Relaxed structures from a DFT study of an adatom of Na on free-standing monolayer 2H-MoS2

They can include metastable forms and reference structures, such as a clean host or a free molecule. Learned potentials proposed many of the starting structures, and made any amorphous part.

A slab (Mo36NaS72, net moment 1 μB), relaxed in rev-vdW-DF2:
109
Lattice="19.0201 0 0 -9.5101 16.4719 0 0 0 19" pbc="T T F"
S 0 1.836 6.907
S 3.177 1.833 6.896
S 6.343 1.832 6.896
S 9.511 1.832 6.893
S 12.678 1.832 6.897
S 15.845 1.835 6.897
S -1.588 4.577 6.896
S 1.588 4.577 6.895
S 4.759 4.576 6.894
S 7.927 4.575 6.892
S 11.095 4.576 6.893
S 14.262 4.577 6.897
S -3.172 7.322 6.892
S -0.001 7.322 6.891
S 3.171 7.322 6.89
S 6.343 7.32 6.891
S 9.51 7.32 6.893
S 12.678 7.32 6.893
S -4.756 10.066 6.894
S -1.586 10.067 6.891
S 1.585 10.067 6.889
S 4.755 10.066 6.891
S 7.926 10.064 6.896
S 11.094 10.064 6.897
S -6.341 12.809 6.899
S -3.17 12.812 6.894
S 0 12.813 6.891
S 3.17 12.812 6.892
S 6.341 12.809 6.897
S 9.51 12.805 6.897
S -7.921 15.555 6.908
S -4.753 15.559 6.898
S -1.584 15.557 6.894
S 1.584 15.558 6.893
S 4.753 15.56 6.898
S 7.922 15.555 6.908
Mo 0.001 0.002 8.466
Mo 3.182 0.011 8.467
Mo 6.345 0 8.462
Mo 9.51 0.003 8.46
Mo 12.676 0.001 8.462
Mo 15.839 0.012 8.467
Mo 4.759 2.747 8.464
Mo 7.929 2.747 8.46
Mo 11.092 2.747 8.461
Mo 14.263 2.747 8.466
Mo 1.602 2.751 8.464
Mo 17.42 2.751 8.466
Mo -3.172 5.495 8.461
Mo 0 5.495 8.46
Mo 3.173 5.495 8.458
Mo 6.344 5.493 8.459
Mo 9.51 5.491 8.46
Mo 12.677 5.493 8.461
Mo -1.585 8.237 8.458
Mo 1.585 8.237 8.456
Mo 4.757 8.235 8.457
Mo 7.925 8.232 8.46
Mo 11.095 8.232 8.461
Mo 14.263 8.235 8.46
Mo -6.338 10.977 8.463
Mo -3.169 10.981 8.459
Mo 0 10.982 8.457
Mo 3.169 10.982 8.457
Mo 6.338 10.977 8.461
Mo 9.51 10.978 8.467
Mo -4.752 13.725 8.463
Mo -1.585 13.726 8.459
Mo 1.585 13.726 8.459
Mo 4.752 13.725 8.462
Mo 7.928 13.711 8.467
Mo 11.091 13.711 8.467
S 3.182 1.837 10.034
S 6.348 1.832 10.027
S 9.51 1.831 10.027
S 12.673 1.831 10.029
S 15.84 1.838 10.035
S 0.001 1.852 10.023
S -1.589 4.586 10.027
S 1.591 4.586 10.025
S 4.759 4.583 10.026
S 7.926 4.577 10.026
S 11.093 4.577 10.028
S 14.261 4.582 10.028
S -3.17 7.325 10.026
S 0 7.326 10.023
S 3.171 7.325 10.023
S 6.34 7.321 10.025
S 9.509 7.319 10.027
S 12.679 7.321 10.028
S -4.752 10.064 10.027
S -1.584 10.066 10.024
S 1.585 10.066 10.023
S 4.752 10.064 10.024
S 7.921 10.059 10.028
S 11.098 10.059 10.029
S -6.335 12.803 10.029
S -3.166 12.81 10.026
S 0 12.811 10.024
S 3.166 12.809 10.025
S 6.334 12.803 10.028
S 9.509 12.8 10.035
S -7.907 15.548 10.024
S 7.908 15.547 10.024
S -4.745 15.557 10.028
S -1.581 15.555 10.027
S 1.582 15.556 10.026
S 4.745 15.557 10.027
Na 0.001 0.002 12.111
